Relaxed point defects in Sc6C4O (C2/m)

Each is one defect in a periodic cell, named by the atoms that it adds and removes. Nearby atoms may have rearranged, and its site needn't be the most stable one. Unless it was free, the lattice is the bulk crystal's, which may come from another functional.

One interstitial He atom (C8HeO2Sc12), relaxed in r2SCAN with the lattice free:
23
Lattice="1.9659 0 10.8336 -7.7118 0 -10.8604 -2.9489 -5.0188 -16.2504" pbc="T T T"
Sc -7.662 -1.883 -14.816
C -6.77 -3.412 -13.494
Sc -5.882 -1.894 -12.178
C -4.838 -3.376 -10.774
Sc -6.679 -3.136 -9.399
Sc -3.794 -1.894 -9.37
Sc -6.963 0 -9.279
C -2.906 -3.412 -8.054
C -5.787 -1.607 -8.077
Sc -4.899 -3.125 -6.761
Sc -2.014 -1.883 -6.733
C -3.855 -1.643 -5.357
C -0.982 -3.375 -5.344
Sc -2.811 -3.125 -3.954
Sc -3.089 0 -3.851
C -1.923 -1.607 -2.637
O -4.782 0 -2.636
Sc -1.031 -3.136 -1.316
C 0.001 -1.644 0.073
He -2.869 0 0.062
O -0.962 0 2.755
Sc -2.655 0 3.97
Sc 1.219 0 9.399
